Relaxed structures from a DFT study of B at the Σ13 (431)[-111] symmetric tilt grain boundary in bcc Mo

They can include metastable forms and reference structures, such as a clean host or a free molecule. Learned potentials proposed many of the starting structures, and made any amorphous part.

A periodic cell (Mo160), relaxed in r2SCAN with the first 24 atoms held:
160
Lattice="10.9146 0 0 -4.5478 9.2756 0 0 0 25.2111" pbc="T T T"
Mo 1.447 1.663 0.618
Mo 4.175 1.663 0.618
Mo 6.904 1.663 0.618
Mo 9.633 1.663 0.618
Mo -2.049 4.208 0.898
Mo 0.68 4.208 0.898
Mo 3.409 4.208 0.898
Mo 6.138 4.208 0.898
Mo -2.865 6.838 1.715
Mo -0.137 6.838 1.715
Mo 2.592 6.838 1.715
Mo 5.321 6.838 1.715
Mo -0.591 2.2 23.496
Mo 2.138 2.2 23.496
Mo 4.866 2.2 23.496
Mo 7.595 2.2 23.496
Mo -4.323 8.845 24.313
Mo -1.594 8.845 24.313
Mo 1.135 8.845 24.313
Mo 3.864 8.845 24.313
Mo -0.827 6.301 24.593
Mo 1.902 6.301 24.593
Mo 4.63 6.301 24.593
Mo 7.359 6.301 24.593
Mo -3.893 9.243 2.33
Mo -1.165 9.243 2.33
Mo 1.564 9.243 2.33
Mo 4.293 9.243 2.33
Mo -0.267 2.517 2.942
Mo 2.462 2.517 2.942
Mo 5.191 2.517 2.942
Mo 7.92 2.517 2.942
Mo -1.124 4.975 3.456
Mo 1.604 4.975 3.456
Mo 4.333 4.975 3.456
Mo 7.062 4.975 3.456
Mo -2.056 7.477 4.16
Mo 0.673 7.477 4.16
Mo 3.402 7.477 4.16
Mo 6.13 7.477 4.16
Mo 1.579 0.706 4.775
Mo 4.308 0.706 4.775
Mo 7.036 0.706 4.774
Mo 9.765 0.706 4.775
Mo 0.656 3.209 5.377
Mo 3.384 3.209 5.377
Mo 6.113 3.209 5.376
Mo 8.842 3.209 5.377
Mo -0.225 5.695 5.97
Mo 2.504 5.695 5.97
Mo 5.233 5.695 5.97
Mo 7.961 5.695 5.97
Mo -3.888 8.206 6.637
Mo -1.159 8.206 6.637
Mo 1.569 8.206 6.637
Mo 4.298 8.206 6.637
Mo -0.221 1.417 7.23
Mo 2.508 1.417 7.23
Mo 5.237 1.417 7.23
Mo 7.965 1.417 7.23
Mo -1.144 3.92 7.833
Mo 1.585 3.92 7.833
Mo 4.313 3.92 7.833
Mo 7.042 3.92 7.833
Mo -2.057 6.424 8.448
Mo 0.672 6.424 8.448
Mo 3.401 6.424 8.448
Mo 6.129 6.424 8.448
Mo -2.988 8.926 9.149
Mo -0.259 8.926 9.149
Mo 2.47 8.926 9.149
Mo 5.198 8.926 9.149
Mo 0.701 2.11 9.664
Mo 3.43 2.11 9.664
Mo 6.159 2.11 9.664
Mo 8.887 2.11 9.664
Mo -0.218 4.66 10.28
Mo 2.51 4.659 10.28
Mo 5.239 4.659 10.28
Mo 7.967 4.659 10.28
Mo -1.245 7.066 10.893
Mo 1.484 7.066 10.894
Mo 4.213 7.066 10.894
Mo 6.942 7.066 10.893
Mo 2.485 0.416 11.7
Mo 5.213 0.416 11.7
Mo 7.942 0.417 11.7
Mo 10.671 0.416 11.701
Mo -1.009 2.962 11.992
Mo 1.72 2.962 11.992
Mo 4.449 2.962 11.992
Mo 7.177 2.962 11.992
Mo -3.275 7.612 13.225
Mo -0.547 7.612 13.225
Mo 2.181 7.612 13.225
Mo 4.91 7.612 13.225
Mo 0.219 5.068 13.5
Mo 2.948 5.068 13.5
Mo 5.677 5.068 13.5
Mo 8.405 5.068 13.5
Mo 1.033 2.437 14.325
Mo 3.762 2.437 14.325
Mo 6.49 2.437 14.325
Mo 9.219 2.437 14.325
Mo 2.063 0.031 14.937
Mo 4.792 0.031 14.937
Mo 7.52 0.031 14.938
Mo 10.249 0.031 14.937
Mo -1.565 6.757 15.549
Mo 1.164 6.757 15.549
Mo 3.893 6.756 15.549
Mo 6.622 6.756 15.549
Mo -0.709 4.3 16.061
Mo 2.02 4.299 16.061
Mo 4.748 4.299 16.061
Mo 7.477 4.299 16.061
Mo 0.222 1.795 16.767
Mo 2.95 1.794 16.768
Mo 5.679 1.794 16.768
Mo 8.408 1.794 16.768
Mo -3.41 8.567 17.381
Mo -0.682 8.567 17.382
Mo 2.047 8.567 17.382
Mo 4.776 8.567 17.382
Mo -2.489 6.063 17.983
Mo 0.24 6.063 17.982
Mo 2.969 6.063 17.983
Mo 5.697 6.063 17.983
Mo -1.609 3.576 18.574
Mo 1.12 3.576 18.574
Mo 3.849 3.576 18.574
Mo 6.577 3.576 18.574
Mo 2.054 1.063 19.244
Mo 4.783 1.063 19.245
Mo 7.511 1.063 19.245
Mo 10.24 1.063 19.245
Mo -1.614 7.852 19.835
Mo 1.115 7.852 19.835
Mo 3.844 7.852 19.835
Mo 6.572 7.852 19.835
Mo -0.692 5.348 20.437
Mo 2.037 5.348 20.437
Mo 4.765 5.348 20.437
Mo 7.494 5.348 20.437
Mo 0.224 2.845 21.052
Mo 2.952 2.845 21.052
Mo 5.681 2.845 21.052
Mo 8.409 2.845 21.052
Mo 1.154 0.34 21.756
Mo 3.882 0.34 21.756
Mo 6.611 0.34 21.756
Mo 9.34 0.34 21.756
Mo -2.538 7.157 22.269
Mo 0.191 7.157 22.268
Mo 2.92 7.157 22.268
Mo 5.648 7.157 22.268
Mo -1.617 4.607 22.882
Mo 1.111 4.607 22.882
Mo 3.84 4.607 22.882
Mo 6.568 4.607 22.882

A slab (BMo160), relaxed in r2SCAN with the first 24 atoms held:
161
Lattice="10.9146 0 0 -4.5478 9.2756 0 0 0 36.94" pbc="T T F"
Mo -0.585 2.224 16.757
Mo 2.144 2.224 16.757
Mo 4.873 2.224 16.757
Mo 7.601 2.224 16.757
Mo -4.319 8.871 17.565
Mo -1.59 8.871 17.565
Mo 1.139 8.871 17.565
Mo 3.868 8.871 17.565
Mo -0.819 6.332 17.856
Mo 1.911 6.332 17.856
Mo 4.639 6.332 17.856
Mo 7.368 6.332 17.856
Mo 1.452 1.682 19.084
Mo 4.18 1.682 19.084
Mo 6.909 1.682 19.084
Mo 9.638 1.682 19.084
Mo -2.052 4.222 19.363
Mo 0.677 4.222 19.363
Mo 3.405 4.222 19.363
Mo 6.134 4.222 19.363
Mo -2.862 6.845 20.187
Mo -0.134 6.845 20.187
Mo 2.595 6.845 20.187
Mo 5.324 6.845 20.187
B 0.427 0.522 6.526
Mo -0.721 7.431 6.495
Mo 2.067 7.444 6.497
Mo 4.774 7.535 6.484
Mo -3.458 7.598 6.457
Mo 0.179 4.999 6.995
Mo 2.914 5.028 7.013
Mo 8.394 4.979 7.013
Mo 5.664 5.088 7.003
Mo 1.121 2.455 7.524
Mo 3.881 2.537 7.621
Mo 6.609 2.518 7.617
Mo 9.334 2.495 7.551
Mo 4.765 0.043 8.111
Mo 7.454 0.041 8.13
Mo 2.082 0.052 8.091
Mo 10.166 0.006 8.241
Mo -1.571 6.79 8.752
Mo 1.155 6.795 8.759
Mo 3.867 6.791 8.776
Mo 6.619 6.815 8.767
Mo -0.666 4.282 9.341
Mo 2.052 4.312 9.371
Mo 4.789 4.314 9.36
Mo 7.515 4.294 9.355
Mo 0.264 1.803 10.001
Mo 2.992 1.821 9.988
Mo 5.716 1.81 10.001
Mo 8.434 1.816 10.007
Mo -3.393 8.597 10.623
Mo -0.675 8.601 10.595
Mo 2.051 8.602 10.604
Mo 4.767 8.586 10.643
Mo -2.492 6.085 11.249
Mo 0.229 6.091 11.25
Mo 2.956 6.079 11.246
Mo 5.694 6.087 11.255
Mo -1.597 3.579 11.845
Mo 1.127 3.579 11.842
Mo 3.861 3.58 11.846
Mo 6.585 3.582 11.849
Mo 2.062 1.077 12.496
Mo 4.786 1.078 12.497
Mo 7.511 1.083 12.502
Mo 10.243 1.079 12.504
Mo -1.612 7.877 13.094
Mo 1.113 7.879 13.087
Mo 3.842 7.884 13.093
Mo 6.577 7.879 13.094
Mo -0.677 5.373 13.697
Mo 2.05 5.372 13.702
Mo 4.778 5.376 13.7
Mo 7.51 5.374 13.697
Mo 0.234 2.869 14.312
Mo 2.962 2.87 14.312
Mo 5.691 2.871 14.313
Mo 8.42 2.872 14.312
Mo 1.162 0.366 15.006
Mo 3.891 0.366 15.007
Mo 6.618 0.365 15.01
Mo 9.347 0.364 15.007
Mo -2.529 7.178 15.521
Mo 0.198 7.179 15.522
Mo 2.925 7.179 15.524
Mo 5.655 7.178 15.523
Mo -1.61 4.63 16.147
Mo 1.117 4.631 16.146
Mo 3.847 4.629 16.149
Mo 6.576 4.63 16.148
Mo -3.89 9.254 20.793
Mo -1.161 9.255 20.793
Mo 1.568 9.255 20.793
Mo 4.296 9.254 20.792
Mo -0.263 2.53 21.416
Mo 2.466 2.53 21.416
Mo 5.194 2.53 21.416
Mo 7.923 2.53 21.416
Mo -1.116 4.989 21.93
Mo 1.612 4.989 21.93
Mo 4.341 4.989 21.93
Mo 7.07 4.989 21.93
Mo -2.044 7.494 22.63
Mo 0.684 7.494 22.63
Mo 3.413 7.494 22.629
Mo 6.142 7.494 22.63
Mo 1.591 0.724 23.239
Mo 4.32 0.724 23.238
Mo 7.048 0.724 23.238
Mo 9.777 0.724 23.238
Mo 0.652 3.23 23.849
Mo 3.381 3.23 23.849
Mo 6.11 3.23 23.849
Mo 8.838 3.23 23.849
Mo -0.219 5.702 24.441
Mo 2.51 5.702 24.441
Mo 5.239 5.702 24.441
Mo 7.967 5.702 24.441
Mo -3.88 8.206 25.09
Mo -1.151 8.206 25.09
Mo 1.577 8.206 25.09
Mo 4.306 8.206 25.09
Mo -0.227 1.44 25.683
Mo 2.502 1.44 25.683
Mo 5.23 1.44 25.683
Mo 7.959 1.44 25.683
Mo -1.13 3.951 26.337
Mo 1.599 3.951 26.337
Mo 4.328 3.952 26.337
Mo 7.056 3.951 26.337
Mo -2.019 6.429 26.941
Mo 0.709 6.429 26.941
Mo 3.438 6.429 26.941
Mo 6.167 6.429 26.941
Mo -2.963 8.928 27.567
Mo -0.234 8.928 27.567
Mo 2.494 8.929 27.567
Mo 5.223 8.928 27.567
Mo 0.698 2.155 28.17
Mo 3.426 2.155 28.17
Mo 6.155 2.155 28.17
Mo 8.883 2.155 28.17
Mo -0.25 4.669 28.83
Mo 2.479 4.669 28.83
Mo 5.208 4.669 28.83
Mo 7.936 4.669 28.83
Mo -1.142 7.143 29.321
Mo 1.587 7.143 29.321
Mo 4.316 7.143 29.321
Mo 7.044 7.143 29.321
Mo 2.444 0.37 29.922
Mo 5.173 0.37 29.922
Mo 7.901 0.37 29.922
Mo 10.63 0.37 29.922
Mo -1.157 2.789 30.445
Mo 1.571 2.789 30.445
Mo 4.3 2.789 30.445
Mo 7.029 2.789 30.445

A slab (BMo159), relaxed in r2SCAN with the first 24 atoms held:
160
Lattice="10.9146 0 0 -4.5478 9.2756 0 0 0 36.94" pbc="T T F"
Mo -0.585 2.224 16.757
Mo 2.144 2.224 16.757
Mo 4.873 2.224 16.757
Mo 7.601 2.224 16.757
Mo -4.319 8.871 17.565
Mo -1.59 8.871 17.565
Mo 1.139 8.871 17.565
Mo 3.868 8.871 17.565
Mo -0.819 6.332 17.856
Mo 1.911 6.332 17.856
Mo 4.639 6.332 17.856
Mo 7.368 6.332 17.856
Mo 1.452 1.682 19.084
Mo 4.18 1.682 19.084
Mo 6.909 1.682 19.084
Mo 9.638 1.682 19.084
Mo -2.052 4.222 19.363
Mo 0.677 4.222 19.363
Mo 3.405 4.222 19.363
Mo 6.134 4.222 19.363
Mo -2.862 6.845 20.187
Mo -0.134 6.845 20.187
Mo 2.595 6.845 20.187
Mo 5.324 6.845 20.187
Mo -3.422 7.447 6.494
Mo -0.693 7.447 6.494
Mo 2.036 7.447 6.494
Mo 4.764 7.447 6.494
Mo 0.179 5.027 7.017
Mo 2.908 5.027 7.017
Mo 5.637 5.027 7.017
Mo 8.365 5.027 7.017
Mo 1.141 2.526 7.618
Mo 3.87 2.525 7.618
Mo 6.598 2.526 7.618
Mo 9.327 2.526 7.618
Mo 2.033 0.051 8.109
Mo 4.762 0.051 8.109
Mo 7.49 0.051 8.109
Mo 10.219 0.051 8.109
Mo -1.567 6.812 8.769
Mo 1.161 6.812 8.769
Mo 3.89 6.812 8.769
Mo 6.619 6.812 8.769
Mo -0.68 4.31 9.372
Mo 2.049 4.31 9.372
Mo 4.777 4.31 9.372
Mo 7.506 4.31 9.372
Mo 0.263 1.811 9.998
Mo 2.992 1.811 9.998
Mo 5.721 1.811 9.998
Mo 8.449 1.811 9.998
Mo -3.395 8.608 10.602
Mo -0.666 8.608 10.602
Mo 2.062 8.608 10.602
Mo 4.791 8.608 10.602
Mo -2.493 6.096 11.256
Mo 0.236 6.096 11.256
Mo 2.965 6.096 11.256
Mo 5.693 6.096 11.256
Mo -1.598 3.587 11.849
Mo 1.131 3.586 11.849
Mo 3.859 3.586 11.849
Mo 6.588 3.586 11.849
Mo 2.063 1.082 12.498
Mo 4.791 1.082 12.498
Mo 7.52 1.083 12.498
Mo 10.249 1.083 12.498
Mo -1.614 7.885 13.09
Mo 1.115 7.885 13.09
Mo 3.844 7.885 13.09
Mo 6.572 7.886 13.09
Mo -0.674 5.379 13.7
Mo 2.054 5.379 13.701
Mo 4.783 5.379 13.7
Mo 7.511 5.379 13.7
Mo 0.237 2.873 14.312
Mo 2.965 2.873 14.312
Mo 5.694 2.873 14.311
Mo 8.422 2.873 14.312
Mo 1.164 0.369 15.007
Mo 3.892 0.368 15.008
Mo 6.621 0.368 15.008
Mo 9.35 0.369 15.008
Mo -2.529 7.182 15.521
Mo 0.2 7.182 15.521
Mo 2.928 7.182 15.521
Mo 5.657 7.182 15.521
Mo -1.609 4.631 16.149
Mo 1.12 4.632 16.149
Mo 3.849 4.631 16.149
Mo 6.577 4.632 16.148
Mo -3.887 9.254 20.789
Mo -1.163 9.257 20.796
Mo 1.569 9.255 20.793
Mo 4.297 9.256 20.796
Mo -0.263 2.532 21.415
Mo 2.465 2.532 21.416
Mo 5.195 2.532 21.416
Mo 7.923 2.534 21.415
Mo -1.117 4.991 21.931
Mo 1.613 4.991 21.933
Mo 4.341 4.992 21.931
Mo 7.07 4.991 21.932
Mo -2.044 7.496 22.63
Mo 0.684 7.496 22.631
Mo 3.412 7.493 22.628
Mo 6.142 7.495 22.629
Mo 1.586 0.727 23.243
Mo 4.321 0.725 23.237
Mo 7.047 0.725 23.236
Mo 9.775 0.724 23.23
Mo 0.651 3.234 23.849
Mo 3.383 3.232 23.847
Mo 6.109 3.233 23.846
Mo 8.839 3.229 23.85
Mo -0.219 5.704 24.442
Mo 2.508 5.707 24.444
Mo 5.236 5.705 24.444
Mo 7.965 5.704 24.445
Mo -3.883 8.207 25.093
Mo -1.151 8.206 25.092
Mo 1.579 8.204 25.092
Mo 4.31 8.215 25.091
Mo -0.224 1.446 25.692
Mo 2.496 1.439 25.671
Mo 5.235 1.442 25.682
Mo 7.961 1.442 25.678
Mo -1.132 3.957 26.333
Mo 1.607 3.956 26.336
Mo 4.33 3.963 26.331
Mo 7.054 3.96 26.337
Mo 0.707 6.431 26.95
Mo 3.439 6.435 26.946
Mo 6.165 6.438 26.948
Mo -2.018 6.429 26.954
Mo -2.956 8.934 27.572
Mo -0.241 8.925 27.563
Mo 2.492 8.928 27.57
Mo 5.22 8.937 27.575
Mo 3.431 2.144 28.114
Mo 0.694 2.166 28.165
Mo 6.168 2.164 28.174
Mo 8.864 2.16 28.162
Mo -0.243 4.627 28.799
Mo 2.47 4.637 28.843
Mo 5.191 4.652 28.841
Mo 7.933 4.676 28.836
Mo 1.573 7.149 29.315
Mo 4.31 7.15 29.328
Mo 7.033 7.144 29.322
Mo -1.147 7.153 29.323
Mo 2.435 0.423 29.91
Mo 5.164 0.396 29.908
Mo 7.888 0.377 29.932
Mo 10.639 0.401 29.888
B 2.013 2.674 29.945
Mo -1.19 2.809 30.409
Mo 4.21 2.777 30.405
Mo 7.089 2.779 30.448

A slab (Mo159), relaxed in r2SCAN with the first 24 atoms held:
159
Lattice="10.9146 0 0 -4.5478 9.2756 0 0 0 36.94" pbc="T T F"
Mo -0.585 2.224 16.757
Mo 2.144 2.224 16.757
Mo 4.873 2.224 16.757
Mo 7.601 2.224 16.757
Mo -4.318 8.871 17.565
Mo -1.59 8.871 17.565
Mo 1.139 8.871 17.565
Mo 3.868 8.871 17.565
Mo -0.818 6.332 17.856
Mo 1.911 6.332 17.856
Mo 4.639 6.332 17.856
Mo 7.368 6.332 17.856
Mo 1.452 1.682 19.084
Mo 4.18 1.682 19.084
Mo 6.909 1.682 19.084
Mo 9.638 1.682 19.084
Mo -2.052 4.222 19.363
Mo 0.677 4.222 19.363
Mo 3.405 4.222 19.363
Mo 6.134 4.222 19.363
Mo -2.862 6.845 20.187
Mo -0.133 6.845 20.187
Mo 2.595 6.845 20.187
Mo 5.324 6.845 20.187
Mo -3.421 7.448 6.492
Mo -0.693 7.448 6.492
Mo 2.036 7.448 6.492
Mo 4.765 7.448 6.492
Mo 0.18 5.028 7.015
Mo 2.909 5.028 7.015
Mo 5.637 5.028 7.015
Mo 8.366 5.028 7.015
Mo 1.142 2.526 7.616
Mo 3.87 2.526 7.616
Mo 6.599 2.526 7.616
Mo 9.328 2.526 7.616
Mo 2.034 0.051 8.107
Mo 4.762 0.051 8.107
Mo 7.491 0.051 8.108
Mo 10.22 0.051 8.107
Mo -1.567 6.813 8.768
Mo 1.162 6.813 8.768
Mo 3.89 6.813 8.768
Mo 6.619 6.813 8.768
Mo -0.68 4.311 9.37
Mo 2.049 4.311 9.37
Mo 4.778 4.311 9.37
Mo 7.506 4.311 9.37
Mo 0.264 1.812 9.997
Mo 2.992 1.812 9.997
Mo 5.721 1.812 9.997
Mo 8.45 1.812 9.997
Mo -3.395 8.609 10.6
Mo -0.666 8.609 10.6
Mo 2.063 8.609 10.601
Mo 4.791 8.609 10.6
Mo -2.492 6.097 11.255
Mo 0.237 6.097 11.255
Mo 2.965 6.097 11.255
Mo 5.694 6.097 11.255
Mo -1.597 3.587 11.848
Mo 1.131 3.587 11.848
Mo 3.86 3.587 11.848
Mo 6.589 3.587 11.848
Mo 2.063 1.083 12.497
Mo 4.792 1.083 12.497
Mo 7.521 1.083 12.497
Mo 10.249 1.083 12.497
Mo -1.614 7.886 13.089
Mo 1.115 7.886 13.089
Mo 3.844 7.886 13.089
Mo 6.573 7.886 13.089
Mo -0.674 5.379 13.7
Mo 2.054 5.379 13.7
Mo 4.783 5.379 13.7
Mo 7.512 5.379 13.7
Mo 0.237 2.873 14.311
Mo 2.966 2.873 14.311
Mo 5.694 2.873 14.31
Mo 8.423 2.873 14.311
Mo 1.164 0.369 15.007
Mo 3.893 0.369 15.007
Mo 6.621 0.368 15.007
Mo 9.35 0.369 15.007
Mo -2.529 7.182 15.521
Mo 0.2 7.182 15.521
Mo 2.928 7.183 15.521
Mo 5.657 7.182 15.521
Mo -1.609 4.631 16.148
Mo 1.12 4.631 16.148
Mo 3.849 4.631 16.149
Mo 6.577 4.631 16.148
Mo -3.888 9.255 20.792
Mo -1.164 9.258 20.798
Mo 1.568 9.255 20.794
Mo 4.298 9.257 20.8
Mo -0.26 2.535 21.414
Mo 2.466 2.531 21.416
Mo 5.194 2.532 21.415
Mo 7.924 2.533 21.416
Mo -1.115 4.991 21.932
Mo 1.614 4.992 21.932
Mo 4.341 4.992 21.933
Mo 7.07 4.99 21.933
Mo -2.044 7.497 22.628
Mo 0.686 7.496 22.629
Mo 3.413 7.494 22.628
Mo 6.146 7.495 22.626
Mo 1.583 0.731 23.248
Mo 4.318 0.728 23.244
Mo 7.045 0.729 23.238
Mo 9.776 0.722 23.233
Mo 3.382 3.233 23.847
Mo 6.11 3.232 23.845
Mo 8.845 3.225 23.849
Mo 0.657 3.23 23.856
Mo -0.219 5.705 24.44
Mo 2.509 5.705 24.449
Mo 5.235 5.706 24.442
Mo 7.966 5.704 24.442
Mo -3.877 8.213 25.092
Mo -1.151 8.211 25.085
Mo 1.582 8.204 25.089
Mo 4.316 8.22 25.081
Mo 2.505 1.447 25.697
Mo 5.228 1.446 25.688
Mo 7.963 1.44 25.674
Mo -0.215 1.454 25.718
Mo 4.332 3.947 26.333
Mo -1.13 3.955 26.332
Mo 1.607 3.953 26.343
Mo 7.059 3.958 26.325
Mo -2.019 6.439 26.94
Mo 0.695 6.44 26.939
Mo 6.16 6.435 26.942
Mo 3.439 6.424 26.952
Mo -2.949 8.931 27.578
Mo -0.23 8.939 27.557
Mo 2.501 8.926 27.556
Mo 5.231 8.936 27.576
Mo 6.164 2.155 28.147
Mo 0.702 2.176 28.203
Mo 3.395 2.174 28.21
Mo 8.868 2.161 28.171
Mo -0.237 4.632 28.768
Mo 5.213 4.648 28.839
Mo 2.479 4.696 28.769
Mo 7.934 4.682 28.82
Mo 4.323 7.146 29.335
Mo 7.025 7.122 29.313
Mo -1.16 7.171 29.331
Mo 1.575 7.15 29.306
Mo 2.47 0.305 29.875
Mo 5.196 0.383 29.913
Mo 7.875 0.373 29.922
Mo 10.634 0.383 29.875
Mo -1.197 2.803 30.397
Mo 4.384 2.792 30.426
Mo 7.031 2.785 30.436

A slab (BMo160), relaxed in r2SCAN with the first 24 atoms held:
161
Lattice="10.9146 0 0 -4.5478 9.2756 0 0 0 36.94" pbc="T T F"
Mo -0.585 2.224 16.757
Mo 2.144 2.224 16.757
Mo 4.873 2.224 16.757
Mo 7.601 2.224 16.757
Mo -4.319 8.871 17.565
Mo -1.59 8.871 17.565
Mo 1.139 8.871 17.565
Mo 3.868 8.871 17.565
Mo -0.819 6.332 17.856
Mo 1.911 6.332 17.856
Mo 4.639 6.332 17.856
Mo 7.368 6.332 17.856
Mo 1.452 1.682 19.084
Mo 4.18 1.682 19.084
Mo 6.909 1.682 19.084
Mo 9.638 1.682 19.084
Mo -2.052 4.222 19.363
Mo 0.677 4.222 19.363
Mo 3.405 4.222 19.363
Mo 6.134 4.222 19.363
Mo -2.862 6.845 20.187
Mo -0.134 6.845 20.187
Mo 2.595 6.845 20.187
Mo 5.324 6.845 20.187
Mo -3.422 7.447 6.494
Mo -0.694 7.447 6.494
Mo 2.035 7.447 6.494
Mo 4.764 7.447 6.494
Mo 0.179 5.028 7.017
Mo 2.908 5.028 7.017
Mo 5.636 5.028 7.017
Mo 8.365 5.028 7.017
Mo 1.141 2.526 7.618
Mo 3.869 2.526 7.618
Mo 6.598 2.526 7.618
Mo 9.327 2.526 7.618
Mo 2.033 0.051 8.109
Mo 4.761 0.051 8.109
Mo 7.49 0.051 8.109
Mo 10.219 0.051 8.109
Mo -1.568 6.812 8.769
Mo 1.161 6.812 8.769
Mo 3.889 6.813 8.769
Mo 6.618 6.813 8.769
Mo -0.68 4.31 9.372
Mo 2.048 4.31 9.372
Mo 4.777 4.31 9.372
Mo 7.505 4.311 9.372
Mo 0.263 1.811 9.998
Mo 2.991 1.811 9.998
Mo 5.72 1.811 9.998
Mo 8.449 1.811 9.998
Mo -3.395 8.609 10.602
Mo -0.667 8.609 10.602
Mo 2.062 8.609 10.602
Mo 4.79 8.609 10.602
Mo -2.493 6.096 11.256
Mo 0.236 6.096 11.256
Mo 2.965 6.097 11.256
Mo 5.693 6.097 11.256
Mo -1.598 3.587 11.849
Mo 1.131 3.587 11.849
Mo 3.859 3.587 11.849
Mo 6.588 3.587 11.849
Mo 2.063 1.083 12.498
Mo 4.791 1.083 12.498
Mo 7.52 1.083 12.498
Mo 10.249 1.083 12.498
Mo -1.614 7.886 13.09
Mo 1.115 7.886 13.09
Mo 3.844 7.886 13.09
Mo 6.572 7.886 13.09
Mo -0.675 5.379 13.701
Mo 2.054 5.379 13.701
Mo 4.782 5.379 13.7
Mo 7.511 5.379 13.7
Mo 0.236 2.873 14.312
Mo 2.965 2.873 14.312
Mo 5.694 2.874 14.312
Mo 8.422 2.873 14.312
Mo 1.164 0.369 15.008
Mo 3.892 0.369 15.007
Mo 6.621 0.368 15.008
Mo 9.35 0.369 15.008
Mo -2.53 7.183 15.521
Mo 0.199 7.182 15.521
Mo 2.928 7.182 15.521
Mo 5.657 7.182 15.521
Mo -1.61 4.632 16.148
Mo 1.119 4.632 16.148
Mo 3.848 4.632 16.149
Mo 6.577 4.631 16.148
Mo -3.891 9.255 20.793
Mo -1.16 9.254 20.793
Mo 1.569 9.255 20.791
Mo 4.298 9.254 20.791
Mo -0.262 2.53 21.415
Mo 2.468 2.53 21.416
Mo 5.196 2.532 21.416
Mo 7.924 2.531 21.416
Mo -1.117 4.989 21.925
Mo 1.613 4.989 21.93
Mo 4.345 4.99 21.931
Mo 7.07 4.99 21.931
Mo -2.043 7.496 22.63
Mo 0.686 7.495 22.632
Mo 3.414 7.496 22.632
Mo 6.143 7.496 22.631
Mo 1.593 0.726 23.238
Mo 4.323 0.726 23.242
Mo 7.051 0.726 23.239
Mo 9.777 0.727 23.241
Mo 0.655 3.234 23.848
Mo 3.385 3.232 23.849
Mo 8.84 3.234 23.849
Mo 6.113 3.231 23.851
Mo -0.212 5.711 24.444
Mo 2.521 5.704 24.436
Mo 5.239 5.704 24.442
Mo 7.968 5.707 24.445
Mo -3.878 8.211 25.093
Mo -1.151 8.216 25.089
Mo 1.581 8.208 25.089
Mo 4.31 8.209 25.094
Mo -0.22 1.441 25.678
Mo 2.509 1.442 25.684
Mo 5.236 1.443 25.686
Mo 7.962 1.444 25.686
Mo -1.136 3.944 26.339
Mo 1.609 3.946 26.332
Mo 4.336 3.957 26.337
Mo 7.051 3.964 26.34
Mo -2.025 6.441 26.944
Mo 0.692 6.412 26.889
Mo 3.437 6.438 26.949
Mo 6.151 6.447 26.957
Mo 2.504 8.942 27.545
Mo -2.953 8.937 27.562
Mo -0.22 8.928 27.575
Mo 5.231 8.938 27.577
Mo 8.913 2.196 28.147
Mo 3.463 2.144 28.184
Mo 0.716 2.151 28.171
Mo 6.166 2.166 28.184
Mo 2.499 4.645 28.809
Mo -0.243 4.674 28.804
Mo 5.198 4.692 28.84
Mo 7.924 4.685 28.827
Mo 1.546 7.103 29.295
Mo -1.158 7.16 29.317
Mo 7.023 7.16 29.33
Mo 4.273 7.164 29.433
Mo 2.475 0.381 29.929
Mo 7.972 0.439 29.93
Mo 10.681 0.362 29.929
Mo 5.242 0.316 30.023
Mo -1.143 2.825 30.418
Mo 1.599 2.795 30.441
Mo 7.004 2.841 30.446
Mo 4.325 2.796 30.464
B 2.459 8.14 30.856
